Relaxed structures from a DFT study of an O vacancy in a stack of monoclinic HfO2(010) between TiN(001) electrodes with 7.5 more O per nm²

They can include metastable forms and reference structures, such as a clean host or a free molecule. Learned potentials proposed many of the starting structures, and made any amorphous part.

A periodic cell (Hf56N60O127Ti60), relaxed in r2SCAN:
303
Lattice="10.59 0 0 3.6134 10.0883 0 0.1705 -0.6816 30.7804" pbc="T T T"
Ti 1.568 4.264 0.035
Ti 12.744 8.512 0.05
Ti 3.88 5.994 0.05
Ti 3.289 1.757 0.177
N 10.082 4.869 0.234
N 5.946 5.525 0.248
N 8.285 7.258 0.169
N 1.214 2.195 0.33
N 3.584 3.882 0.308
N 12.422 6.407 0.276
N 10.702 8.924 0.277
N 9.586 0.393 0.357
N 5.3 1.463 0.367
N 7.563 3.124 0.352
N 4.254 8.005 0.358
N 6.577 9.719 0.36
Ti 8.313 7.259 2.122
Ti 7.692 3.046 2.243
Ti 10.022 4.752 2.163
Ti 9.449 0.532 2.302
N 7.388 0.946 2.279
Ti 1.171 2.207 2.33
N 12.09 4.313 2.286
N 8.01 5.176 2.315
Ti 5.974 5.575 2.3
N 3.89 5.983 2.327
Ti 12.397 6.41 2.322
Ti 10.652 8.937 2.276
Ti 6.591 9.71 2.341
N 0.919 0.079 2.39
Ti 5.342 1.366 2.35
N 3.261 1.778 2.36
N 9.731 2.644 2.416
N 5.631 3.478 2.408
Ti 3.599 3.896 2.377
N 10.347 6.837 2.399
N 6.285 7.645 2.398
Ti 4.235 8.07 2.384
N 12.736 8.5 2.35
N 8.632 9.334 2.388
Ti 12.084 4.32 4.448
Ti 0.883 0.114 4.507
N 9.436 0.528 4.486
Ti 7.391 0.938 4.535
N 5.325 1.362 4.49
Ti 3.269 1.793 4.468
N 1.205 2.214 4.474
Ti 9.739 2.651 4.487
N 7.694 3.064 4.494
Ti 5.65 3.491 4.503
N 3.574 3.887 4.484
N 10.051 4.74 4.483
Ti 8.02 5.153 4.493
N 5.96 5.562 4.478
Ti 3.885 5.983 4.495
N 12.406 6.421 4.488
Ti 10.35 6.846 4.478
N 8.321 7.244 4.507
Ti 6.289 7.642 4.534
N 4.204 8.089 4.498
Ti 12.716 8.509 4.479
N 10.678 8.923 4.484
Ti 8.646 9.311 4.501
N 6.577 9.767 4.49
N 0.903 0.111 6.622
Ti 9.428 0.532 6.636
Ti 5.314 1.359 6.619
N 3.275 1.791 6.603
Ti 1.213 2.259 6.622
N 9.749 2.652 6.647
N 5.638 3.46 6.632
Ti 3.546 3.9 6.61
N 12.098 4.336 6.576
N 8.017 5.158 6.581
Ti 5.969 5.561 6.623
Ti 4.163 8.094 6.611
N 12.722 8.525 6.61
N 8.622 9.343 6.593
Ti 6.599 9.771 6.607
N 7.381 0.948 6.684
Ti 7.716 3.062 6.663
Ti 10.066 4.741 6.748
N 3.883 5.995 6.662
Ti 12.395 6.416 6.71
N 10.358 6.827 6.679
Ti 8.338 7.228 6.744
N 6.264 7.664 6.679
Ti 10.675 8.931 6.674
N 1.273 2.205 8.584
N 3.575 3.931 8.622
N 6.578 9.77 8.62
N 9.436 0.515 8.726
N 5.314 1.348 8.67
N 7.682 3.088 8.675
N 10.06 4.732 8.739
N 5.96 5.554 8.696
N 12.435 6.518 8.695
N 8.273 7.228 8.737
N 4.185 8.097 8.673
N 10.61 8.962 8.701
Ti 0.875 0.166 8.813
Ti 7.429 0.86 8.847
Ti 5.647 3.427 8.906
Ti 3.918 5.979 8.878
Ti 6.23 7.674 8.862
Ti 3.276 1.808 9.201
Ti 9.736 2.822 9.226
Ti 10.312 6.917 9.271
Ti 12.768 8.454 9.311
Ti 8.398 9.582 9.364
Ti 1.658 4.056 9.502
Ti 7.942 5.101 9.524
O 1.138 0.39 10.561
O 3.903 0.765 10.732
O 2.774 2.967 10.678
O 10.899 3.091 10.683
O 5.565 3.285 10.679
O 7.592 0.682 10.818
O 3.955 5.897 10.832
O 9.321 6.12 10.836
O 11.351 7.76 10.767
O 6.147 7.925 10.81
O 8.628 3.477 10.911
O 12.008 5.231 10.992
O 13.635 8.439 11.031
O 8.755 8.694 11.007
O 6.961 5.458 11.085
Hf 10.272 4.64 11.93
Hf 4.849 9.064 11.925
Hf 5.175 4.751 11.993
Hf 10.403 9.208 12.003
Hf 12.886 6.754 12.093
Hf 7.641 7.083 12.146
Hf 3.059 1.824 12.325
Hf 8.228 2.013 12.341
O 1.523 0.691 13.055
O 6.768 0.781 13.174
O 4.459 3.213 13.255
O 11.377 5.819 13.264
O 6.143 5.958 13.29
O 11.692 8.293 13.349
O 9.741 3.227 13.37
O 3.503 5.629 13.406
O 8.762 5.697 13.421
O 3.708 8.171 13.435
O 9.064 8.258 13.431
O 6.396 8.394 13.373
O 9.407 0.753 13.509
O 1.87 3.15 13.461
O 7.104 3.268 13.453
O 4.128 0.771 13.713
Hf 11.041 1.892 14.361
Hf 5.701 1.937 14.452
Hf 10.252 6.933 14.491
Hf 4.951 6.957 14.54
Hf 3.065 4.139 14.839
Hf 12.905 9.22 14.837
Hf 8.382 4.19 14.874
Hf 7.618 9.22 14.892
O 0.373 0.196 15.545
O 5.663 0.226 15.637
O 4.736 5.253 15.633
O 10.022 5.269 15.655
O 4.29 2.8 15.948
O 11.469 7.872 15.917
O 1.644 2.79 15.956
O 6.952 2.822 15.967
O 9.597 2.795 15.953
O 3.503 7.845 16.022
O 8.812 7.83 16.023
O 6.163 7.869 15.95
O 2.115 5.29 16.231
O 3.019 0.216 16.332
O 8.333 0.226 16.293
O 7.41 5.311 16.261
Hf 5.744 4.204 17.037
Hf 11.037 4.175 17.02
Hf 10.239 9.243 17.035
Hf 4.92 9.255 17.037
Hf 3.046 1.93 17.459
Hf 8.353 1.929 17.456
Hf 7.531 6.98 17.484
Hf 12.816 6.96 17.468
O 1.328 0.879 18.148
O 6.652 0.868 18.166
O 5.82 5.913 18.182
O 11.115 5.902 18.169
O 4.485 3.315 18.495
O 9.777 3.313 18.497
O 3.664 8.365 18.535
O 8.963 8.37 18.533
O 1.839 3.325 18.588
O 7.136 3.327 18.59
O 6.312 8.37 18.581
O 11.617 8.355 18.578
O 3.981 0.878 18.945
O 9.28 0.868 18.94
O 3.173 5.903 18.913
O 8.467 5.907 18.923
Hf 5.709 1.935 19.621
Hf 10.995 1.936 19.626
Hf 4.882 6.987 19.626
Hf 10.182 6.978 19.623
Hf 3.114 4.196 20.06
Hf 8.404 4.195 20.063
Hf 7.586 9.243 20.06
Hf 12.88 9.239 20.064
O 0.402 0.211 20.741
O 5.692 0.218 20.749
O 4.822 5.275 20.773
O 10.121 5.268 20.767
O 1.682 2.81 21.109
O 6.973 2.815 21.113
O 6.154 7.853 21.099
O 11.449 7.851 21.104
O 4.33 2.813 21.161
O 9.622 2.804 21.154
O 3.512 7.864 21.206
O 8.807 7.862 21.185
O 3.044 0.211 21.543
O 8.339 0.212 21.542
O 2.179 5.27 21.511
O 7.466 5.273 21.512
Hf 5.766 4.21 22.211
Hf 11.06 4.198 22.203
Hf 4.939 9.246 22.232
Hf 10.231 9.25 22.23
Hf 3.065 1.929 22.645
Hf 8.353 1.926 22.656
Hf 7.543 7.002 22.652
Hf 12.837 6.985 22.663
O 1.335 0.874 23.356
O 6.627 0.872 23.377
O 11.181 5.867 23.429
O 5.882 5.882 23.452
O 4.493 3.338 23.672
O 9.782 3.334 23.656
O 6.338 8.386 23.717
O 8.979 8.387 23.724
O 11.628 8.369 23.743
O 1.833 3.307 23.752
O 7.12 3.308 23.756
O 3.685 8.387 23.768
O 8.572 5.911 24.015
O 3.983 0.905 24.141
O 9.262 0.881 24.138
O 3.262 5.914 24.051
Hf 10.976 1.949 24.816
Hf 5.684 1.96 24.845
Hf 4.917 7.018 24.83
Hf 10.215 6.995 24.803
Hf 3.059 4.212 25.161
Hf 8.334 4.249 25.159
Hf 7.547 9.285 25.29
Hf 12.861 9.257 25.307
O 10.848 0.319 26.035
O 5.573 0.306 26.097
O 9.542 2.941 26.22
O 11.498 7.877 26.241
O 6.146 7.989 26.199
O 1.624 2.791 26.329
O 6.897 2.87 26.327
O 4.303 2.995 26.272
O 4.505 5.541 26.284
O 9.83 5.485 26.257
O 8.834 7.93 26.293
O 12.477 5.246 26.403
O 7.209 5.337 26.405
O 3.55 7.961 26.451
O 8.163 0.277 26.704
O 2.899 0.363 26.674
Hf 10.26 9.115 27.333
Hf 5 9.271 27.346
Hf 10.985 4.16 27.516
Hf 5.708 4.412 27.585
Hf 8.305 2.076 27.676
Hf 2.805 6.463 27.732
Hf 8.297 6.508 27.739
Hf 3.167 2.113 27.792
O 10.023 2.636 28.615
O 4.918 2.827 28.717
O 11.659 5.701 28.65
O 6.592 5.928 28.709
O 9.948 7.495 28.748
O 0.621 0.301 28.936
O 1.924 3.296 28.913
O 7.252 3.414 28.918
O 9.236 5.054 28.861
O 4.038 5.37 28.907
O 7.666 8.138 28.901
O 5.245 8.179 29.05
O 6.304 -0.153 29.119
O 12.987 7.931 29.051
O 3.302 0.765 29.212
O 8.513 0.815 29.255
Ti 10.248 1.394 30.022
Ti 10.574 6.136 30.144
Ti 8.865 8.616 30.215
Ti 6.419 7.059 30.26
Ti 8.197 4.363 30.434
Ti 5.755 2.862 30.471
Ti 4.822 9.278 30.561
Ti 7.452 0.317 30.705

A periodic cell (Hf56N60O127Ti60), relaxed in HSE06:
303
Lattice="10.59 0 0 3.6134 10.0883 0 0.1705 -0.6816 30.7804" pbc="T T T"
Ti 1.604 4.251 0.039
Ti 3.903 5.964 0.1
Ti 12.7 8.529 0.076
Ti 3.272 1.798 0.209
N 5.952 5.562 0.25
N 8.271 7.289 0.191
N 1.199 2.209 0.345
N 3.567 3.883 0.32
N 10.069 4.917 0.259
N 12.407 6.426 0.313
N 10.705 8.951 0.3
N 9.609 0.374 0.379
N 5.29 1.458 0.39
N 7.52 3.16 0.383
N 4.264 8.015 0.388
N 6.554 9.714 0.387
Ti 10.002 4.772 2.146
Ti 8.311 7.274 2.119
Ti 9.45 0.551 2.299
N 7.372 0.974 2.277
Ti 7.686 3.048 2.252
N 12.078 4.336 2.298
N 8.008 5.193 2.325
N 3.871 5.998 2.323
Ti 12.388 6.418 2.302
Ti 10.656 8.952 2.337
N 0.915 0.079 2.398
Ti 5.319 1.378 2.354
N 3.262 1.777 2.364
Ti 1.158 2.196 2.373
N 9.711 2.66 2.412
N 5.615 3.476 2.424
Ti 3.589 3.901 2.424
Ti 5.969 5.613 2.373
N 10.342 6.84 2.412
N 6.278 7.662 2.411
Ti 4.213 8.096 2.401
N 12.738 8.496 2.358
N 8.614 9.356 2.413
Ti 6.586 9.697 2.364
Ti 0.847 0.174 4.506
N 9.426 0.538 4.471
Ti 7.395 0.914 4.53
N 5.32 1.376 4.495
Ti 3.245 1.857 4.465
N 1.194 2.231 4.467
Ti 9.754 2.649 4.475
N 7.682 3.083 4.496
Ti 5.651 3.537 4.503
N 3.566 3.894 4.491
Ti 12.065 4.285 4.451
N 10.044 4.742 4.489
Ti 7.994 5.187 4.488
N 5.952 5.568 4.465
Ti 3.88 5.944 4.482
N 12.395 6.433 4.477
Ti 10.344 6.887 4.481
N 8.312 7.257 4.505
Ti 6.3 7.61 4.543
N 4.201 8.094 4.503
Ti 12.673 8.541 4.476
N 10.665 8.931 4.466
Ti 8.666 9.288 4.5
N 6.565 9.783 4.495
N 0.898 0.105 6.608
Ti 9.417 0.562 6.616
Ti 5.303 1.375 6.625
N 3.282 1.786 6.606
Ti 1.194 2.253 6.572
N 9.733 2.661 6.636
N 5.63 3.456 6.609
Ti 3.529 3.91 6.57
N 12.09 4.355 6.554
N 8.015 5.169 6.564
Ti 5.963 5.596 6.558
Ti 4.104 8.129 6.572
N 12.724 8.525 6.587
Ti 10.682 8.951 6.583
N 8.602 9.366 6.574
Ti 6.609 9.757 6.577
N 7.369 0.969 6.678
Ti 7.727 3.067 6.671
Ti 10.055 4.75 6.714
N 3.86 6.015 6.659
Ti 12.374 6.4 6.712
N 10.35 6.825 6.665
N 6.257 7.684 6.672
Ti 8.356 7.216 6.768
N 5.312 1.343 8.645
N 1.262 2.219 8.559
N 7.673 3.151 8.638
N 3.566 3.93 8.593
N 4.178 8.101 8.644
N 6.555 9.797 8.592
N 9.419 0.497 8.687
N 10.056 4.724 8.708
N 5.95 5.566 8.681
N 12.398 6.551 8.666
N 8.262 7.207 8.703
N 10.632 8.959 8.678
Ti 0.876 0.196 8.781
Ti 7.435 0.77 8.816
Ti 3.927 5.966 8.844
Ti 6.176 7.668 8.828
Ti 5.638 3.47 8.874
Ti 3.259 1.85 9.133
Ti 9.707 2.888 9.207
Ti 10.357 6.948 9.248
Ti 12.815 8.45 9.274
Ti 8.324 9.639 9.373
Ti 1.659 4.039 9.494
Ti 7.907 5.18 9.458
O 1.088 0.37 10.522
O 2.762 2.963 10.645
O 10.894 3.112 10.642
O 5.547 3.303 10.631
O 3.874 0.78 10.681
O 11.349 7.765 10.743
O 7.595 0.672 10.789
O 3.938 5.884 10.796
O 9.315 6.136 10.78
O 6.143 7.934 10.775
O 8.638 3.454 10.886
O 11.988 5.239 10.952
O 6.966 5.466 11.039
O 13.639 8.416 11.002
O 8.743 8.719 10.981
Hf 10.249 4.651 11.891
Hf 4.844 9.064 11.898
Hf 5.172 4.76 11.952
Hf 10.401 9.206 11.976
Hf 12.878 6.744 12.063
Hf 7.64 7.092 12.113
Hf 3.072 1.835 12.305
Hf 8.243 2.003 12.32
O 1.53 0.701 13.011
O 6.775 0.779 13.146
O 4.48 3.218 13.228
O 11.369 5.819 13.227
O 6.141 5.97 13.244
O 9.758 3.225 13.346
O 11.692 8.29 13.332
O 6.399 8.397 13.349
O 7.129 3.248 13.448
O 3.509 5.631 13.385
O 8.767 5.694 13.394
O 3.714 8.171 13.416
O 9.064 8.248 13.405
O 9.419 0.752 13.5
O 1.899 3.136 13.461
O 4.137 0.777 13.692
Hf 11.054 1.887 14.345
Hf 5.715 1.932 14.436
Hf 10.257 6.929 14.469
Hf 4.959 6.956 14.517
Hf 3.083 4.141 14.828
Hf 12.915 9.216 14.82
Hf 8.4 4.185 14.857
Hf 7.627 9.221 14.871
O 0.384 0.192 15.527
O 5.672 0.22 15.616
O 4.751 5.25 15.612
O 10.034 5.265 15.635
O 1.656 2.793 15.949
O 4.303 2.803 15.935
O 9.608 2.797 15.942
O 6.172 7.87 15.931
O 11.476 7.87 15.902
O 6.963 2.822 15.958
O 3.512 7.847 16.009
O 8.819 7.835 16.008
O 2.126 5.285 16.223
O 7.42 5.304 16.249
O 3.026 0.211 16.32
O 8.341 0.219 16.284
Hf 5.757 4.201 17.027
Hf 11.048 4.174 17.011
Hf 10.249 9.24 17.024
Hf 4.932 9.252 17.026
Hf 3.053 1.924 17.45
Hf 8.361 1.922 17.446
Hf 7.54 6.972 17.471
Hf 12.824 6.955 17.458
O 1.342 0.873 18.142
O 6.664 0.863 18.158
O 5.833 5.909 18.172
O 11.128 5.897 18.162
O 4.495 3.304 18.487
O 9.787 3.301 18.491
O 3.673 8.353 18.528
O 8.972 8.356 18.524
O 1.848 3.312 18.586
O 7.145 3.314 18.586
O 11.625 8.343 18.572
O 6.322 8.357 18.573
O 3.994 0.872 18.939
O 9.292 0.863 18.936
O 3.184 5.898 18.908
O 8.478 5.901 18.917
Hf 5.716 1.925 19.617
Hf 11.002 1.926 19.624
Hf 4.889 6.976 19.622
Hf 10.188 6.969 19.62
Hf 3.121 4.193 20.058
Hf 8.414 4.19 20.06
Hf 7.594 9.239 20.056
Hf 12.889 9.235 20.061
O 0.404 0.203 20.741
O 5.695 0.21 20.746
O 4.826 5.267 20.77
O 10.124 5.259 20.767
O 1.687 2.809 21.111
O 6.979 2.812 21.113
O 11.454 7.85 21.102
O 6.159 7.852 21.095
O 4.335 2.812 21.163
O 9.628 2.804 21.158
O 3.516 7.862 21.211
O 8.811 7.861 21.185
O 3.045 0.204 21.544
O 8.342 0.204 21.546
O 2.18 5.26 21.515
O 7.467 5.264 21.513
Hf 5.772 4.202 22.215
Hf 11.065 4.19 22.21
Hf 4.946 9.238 22.237
Hf 10.239 9.244 22.232
Hf 3.068 1.92 22.65
Hf 8.356 1.915 22.662
Hf 7.546 6.989 22.654
Hf 12.839 6.974 22.668
O 1.341 0.866 23.361
O 6.634 0.866 23.378
O 11.183 5.86 23.432
O 5.883 5.876 23.451
O 4.498 3.324 23.681
O 9.789 3.313 23.668
O 6.341 8.371 23.718
O 8.983 8.371 23.728
O 11.631 8.355 23.747
O 1.839 3.293 23.764
O 7.126 3.297 23.765
O 3.687 8.37 23.778
O 8.57 5.901 24.03
O 3.258 5.904 24.068
O 3.988 0.897 24.153
O 9.263 0.873 24.16
Hf 10.982 1.932 24.83
Hf 4.914 7.001 24.839
Hf 10.212 6.986 24.811
Hf 5.69 1.95 24.856
Hf 3.067 4.201 25.181
Hf 8.341 4.236 25.177
Hf 12.865 9.247 25.324
Hf 7.553 9.277 25.295
O 10.864 0.294 26.043
O 5.586 0.288 26.097
O 9.556 2.935 26.248
O 11.486 7.882 26.238
O 6.141 7.986 26.195
O 1.634 2.778 26.342
O 6.914 2.851 26.335
O 4.316 2.983 26.289
O 4.513 5.524 26.296
O 9.835 5.473 26.273
O 8.835 7.92 26.309
O 12.494 5.224 26.447
O 7.223 5.315 26.436
O 3.547 7.942 26.483
O 2.914 0.341 26.707
O 8.18 0.258 26.753
Hf 10.262 9.104 27.351
Hf 5.011 9.246 27.363
Hf 10.994 4.138 27.534
Hf 5.716 4.401 27.614
Hf 8.312 2.07 27.708
Hf 3.183 2.099 27.816
Hf 2.815 6.441 27.778
Hf 8.314 6.493 27.76
O 10.037 2.616 28.646
O 4.918 2.831 28.747
O 11.648 5.681 28.687
O 6.605 5.932 28.728
O 9.944 7.485 28.772
O 1.933 3.288 28.927
O 7.261 3.422 28.919
O 9.232 5.051 28.907
O 4.054 5.368 28.941
O 7.676 8.13 28.925
O 0.626 0.265 28.963
O 6.302 -0.168 29.143
O 12.979 7.906 29.092
O 5.267 8.167 29.085
O 3.305 0.777 29.253
O 8.498 0.849 29.325
Ti 10.279 1.354 30.018
Ti 10.556 6.087 30.154
Ti 8.863 8.606 30.205
Ti 6.421 7.01 30.285
Ti 5.699 2.879 30.523
Ti 8.122 4.341 30.465
Ti 4.851 9.23 30.593
Ti 7.403 0.34 30.742

A periodic cell (Hf56N60O127Ti60, net moment 0.9 μB), relaxed in HSE06:
303
Lattice="10.59 0 0 3.6134 10.0883 0 0.1705 -0.6816 30.7804" pbc="T T T"
Ti 1.614 4.237 0.046
Ti 3.925 5.957 0.117
Ti 12.698 8.506 0.081
Ti 3.279 1.779 0.212
N 8.289 7.274 0.191
N 1.21 2.195 0.345
N 3.574 3.87 0.325
N 10.101 4.894 0.254
N 5.963 5.544 0.253
N 12.422 6.416 0.316
N 10.713 8.924 0.289
N 9.619 0.363 0.371
N 5.298 1.427 0.388
N 7.524 3.143 0.383
N 4.283 8.001 0.387
N 6.557 9.706 0.389
Ti 10.006 4.756 2.129
Ti 8.329 7.254 2.108
Ti 9.465 0.528 2.266
N 7.39 0.958 2.266
Ti 7.693 3.018 2.269
N 12.093 4.319 2.305
N 8.025 5.175 2.318
N 3.889 5.981 2.317
Ti 12.416 6.391 2.313
N 12.751 8.486 2.348
N 0.927 0.065 2.396
Ti 5.305 1.362 2.359
N 3.274 1.758 2.362
Ti 1.183 2.18 2.387
N 9.723 2.639 2.405
N 5.622 3.461 2.42
Ti 3.621 3.894 2.421
Ti 5.975 5.596 2.38
N 10.351 6.815 2.418
N 6.301 7.642 2.411
Ti 4.21 8.079 2.406
Ti 10.684 8.948 2.359
N 8.621 9.335 2.403
Ti 6.606 9.664 2.362
Ti 0.884 0.155 4.497
N 9.435 0.519 4.464
Ti 7.383 0.886 4.472
N 5.346 1.355 4.49
Ti 3.257 1.835 4.468
N 1.203 2.211 4.468
Ti 9.762 2.636 4.461
N 7.691 3.063 4.495
Ti 5.682 3.521 4.502
N 3.572 3.878 4.489
Ti 12.044 4.265 4.455
N 10.059 4.719 4.463
Ti 8.022 5.164 4.493
N 5.976 5.549 4.474
Ti 3.893 5.924 4.481
N 12.405 6.417 4.48
Ti 10.356 6.851 4.468
N 8.332 7.231 4.503
Ti 6.33 7.596 4.538
N 4.224 8.071 4.494
Ti 12.681 8.538 4.468
N 10.678 8.901 4.485
Ti 8.691 9.265 4.492
N 6.578 9.766 4.498
Ti 4.119 8.112 6.542
N 0.919 0.084 6.586
Ti 5.306 1.376 6.629
N 3.281 1.773 6.611
Ti 1.207 2.225 6.551
N 9.741 2.627 6.595
N 5.635 3.453 6.605
Ti 3.545 3.908 6.563
N 12.092 4.332 6.556
N 8.043 5.135 6.56
Ti 5.969 5.577 6.571
N 12.746 8.501 6.581
Ti 10.705 8.953 6.617
N 8.627 9.341 6.558
Ti 6.667 9.706 6.596
Ti 9.409 0.545 6.652
N 7.381 0.952 6.674
Ti 7.74 3.015 6.68
N 3.874 5.998 6.658
Ti 12.384 6.382 6.699
N 10.362 6.787 6.674
N 6.294 7.66 6.671
Ti 8.394 7.173 6.823
Ti 10.066 4.694 6.861
N 9.489 0.426 8.556
N 5.282 1.421 8.599
N 1.224 2.197 8.582
N 3.543 3.94 8.59
N 4.22 8.078 8.617
N 6.591 9.766 8.609
N 7.673 3.08 8.668
N 5.941 5.552 8.673
N 12.403 6.561 8.67
N 8.287 7.095 8.703
N 10.716 8.909 8.653
Ti 0.951 0.162 8.754
N 10.08 4.631 8.761
Ti 3.912 5.936 8.813
Ti 5.614 3.466 8.868
Ti 6.188 7.671 8.855
Ti 7.391 0.84 9.052
Ti 3.236 1.884 9.102
Ti 12.877 8.462 9.173
Ti 10.385 6.981 9.251
Ti 9.658 2.616 9.41
Ti 1.57 3.998 9.465
Ti 7.978 5.108 9.535
Ti 8.38 9.791 9.606
O 1.038 0.369 10.511
O 8.625 1.285 10.524
O 6.404 0.449 10.631
O 5.51 3.313 10.636
O 3.77 0.812 10.717
O 2.729 2.999 10.657
O 10.856 3.054 10.765
O 3.883 5.9 10.798
O 9.291 6.165 10.802
O 6.041 7.912 10.794
O 11.951 5.268 10.934
O 11.24 7.797 10.851
O 8.602 3.72 10.966
O 6.887 5.493 11.037
O 13.603 8.42 10.953
O 8.535 8.588 11.071
Hf 10.255 4.719 11.902
Hf 5.114 4.782 11.921
Hf 4.799 9.088 11.887
Hf 12.856 6.771 12.021
Hf 10.237 9.112 12.009
Hf 7.571 7.036 12.139
Hf 3.045 1.897 12.313
Hf 8.408 2.097 12.302
O 1.541 0.726 13.043
O 11.364 5.889 13.247
O 4.447 3.253 13.258
O 6.097 5.907 13.294
O 9.778 3.273 13.383
O 3.467 5.669 13.4
O 8.741 5.682 13.43
O 3.667 8.198 13.409
O 6.351 8.378 13.377
O 11.613 8.393 13.418
O 7.11 3.059 13.495
O 1.879 3.169 13.5
O 9.01 8.219 13.466
O 4.285 0.742 13.556
O 9.379 0.797 13.576
Hf 11.057 1.902 14.393
Hf 5.646 1.995 14.507
Hf 10.248 6.941 14.519
Hf 4.931 6.979 14.514
Hf 3.06 4.196 14.837
Hf 7.618 9.228 14.848
Hf 12.895 9.227 14.844
Hf 8.382 4.189 14.886
O 0.394 0.202 15.547
O 5.749 0.218 15.515
O 4.729 5.272 15.642
O 10.008 5.272 15.668
O 4.301 2.802 15.915
O 6.162 7.886 15.941
O 1.651 2.814 15.98
O 9.595 2.807 15.964
O 6.945 2.857 15.997
O 3.503 7.859 16.02
O 8.798 7.886 16.033
O 11.461 7.871 15.951
O 12.691 5.311 16.241
O 3.053 0.243 16.299
O 8.347 0.226 16.329
O 7.414 5.33 16.266
Hf 11.039 4.191 17.046
Hf 4.934 9.258 17.037
Hf 10.244 9.26 17.045
Hf 5.752 4.245 17.059
Hf 3.039 1.937 17.472
Hf 8.351 1.938 17.472
Hf 7.535 7.001 17.492
Hf 12.816 6.978 17.482
O 6.629 0.892 18.146
O 1.344 0.885 18.151
O 5.833 5.936 18.197
O 11.125 5.912 18.191
O 4.478 3.318 18.48
O 9.778 3.314 18.509
O 3.667 8.37 18.535
O 8.967 8.374 18.54
O 1.837 3.326 18.604
O 7.133 3.334 18.611
O 6.317 8.383 18.584
O 11.612 8.368 18.588
O 3.18 5.913 18.922
O 8.472 5.917 18.928
O 3.981 0.889 18.954
O 9.276 0.881 18.96
Hf 5.702 1.946 19.638
Hf 10.994 1.937 19.646
Hf 4.877 6.997 19.648
Hf 10.178 6.985 19.644
Hf 3.111 4.211 20.077
Hf 8.406 4.207 20.083
Hf 7.588 9.256 20.077
Hf 12.88 9.25 20.083
O 0.402 0.212 20.751
O 5.695 0.224 20.752
O 4.819 5.279 20.782
O 10.114 5.274 20.786
O 1.68 2.82 21.124
O 6.972 2.825 21.129
O 6.154 7.867 21.106
O 11.45 7.863 21.114
O 4.327 2.825 21.165
O 9.622 2.815 21.17
O 3.51 7.874 21.22
O 8.805 7.876 21.199
O 7.459 5.28 21.524
O 12.762 5.274 21.524
O 3.042 0.217 21.557
O 8.338 0.216 21.56
Hf 5.767 4.213 22.234
Hf 11.059 4.2 22.229
Hf 4.943 9.249 22.258
Hf 10.235 9.256 22.252
Hf 3.063 1.932 22.668
Hf 8.351 1.927 22.682
Hf 7.542 6.999 22.674
Hf 12.834 6.984 22.687
O 1.337 0.877 23.371
O 6.629 0.877 23.388
O 11.179 5.87 23.443
O 5.878 5.887 23.461
O 4.491 3.33 23.686
O 9.783 3.321 23.678
O 6.335 8.382 23.727
O 8.978 8.378 23.738
O 1.832 3.304 23.773
O 7.119 3.31 23.774
O 3.682 8.376 23.786
O 11.625 8.366 23.753
O 8.563 5.906 24.04
O 3.252 5.909 24.076
O 3.983 0.903 24.161
O 9.259 0.879 24.169
Hf 10.976 1.941 24.848
Hf 10.205 6.991 24.827
Hf 5.684 1.959 24.875
Hf 4.906 7.007 24.856
Hf 3.061 4.207 25.198
Hf 8.334 4.242 25.197
Hf 7.548 9.284 25.311
Hf 12.86 9.253 25.337
O 5.581 0.293 26.105
O 10.858 0.298 26.051
O 11.483 7.885 26.24
O 6.138 7.989 26.202
O 1.633 2.785 26.348
O 6.917 2.852 26.34
O 9.553 2.938 26.254
O 4.311 2.983 26.292
O 4.512 5.522 26.3
O 9.833 5.475 26.279
O 8.83 7.922 26.317
O 7.219 5.321 26.448
O 12.49 5.232 26.456
O 3.546 7.943 26.487
O 2.906 0.345 26.709
O 8.175 0.261 26.754
Hf 10.259 9.105 27.359
Hf 5.007 9.249 27.374
Hf 10.992 4.144 27.55
Hf 5.713 4.411 27.639
Hf 8.313 2.068 27.72
Hf 3.185 2.098 27.828
Hf 2.822 6.437 27.794
Hf 8.318 6.494 27.778
O 10.043 2.611 28.644
O 4.923 2.822 28.747
O 11.655 5.683 28.696
O 6.61 5.934 28.74
O 9.953 7.486 28.772
O 1.936 3.287 28.933
O 7.261 3.417 28.923
O 9.238 5.045 28.912
O 4.068 5.356 28.939
O 7.688 8.125 28.945
O 0.632 0.269 28.966
O 6.312 -0.164 29.142
O 12.995 7.904 29.094
O 5.275 8.169 29.088
O 3.311 0.768 29.252
O 8.512 0.842 29.328
Ti 10.287 1.36 30.024
Ti 10.559 6.083 30.166
Ti 8.896 8.611 30.22
Ti 6.436 7.029 30.292
Ti 5.708 2.856 30.526
Ti 8.106 4.326 30.479
Ti 4.851 9.229 30.599
Ti 7.415 0.346 30.757
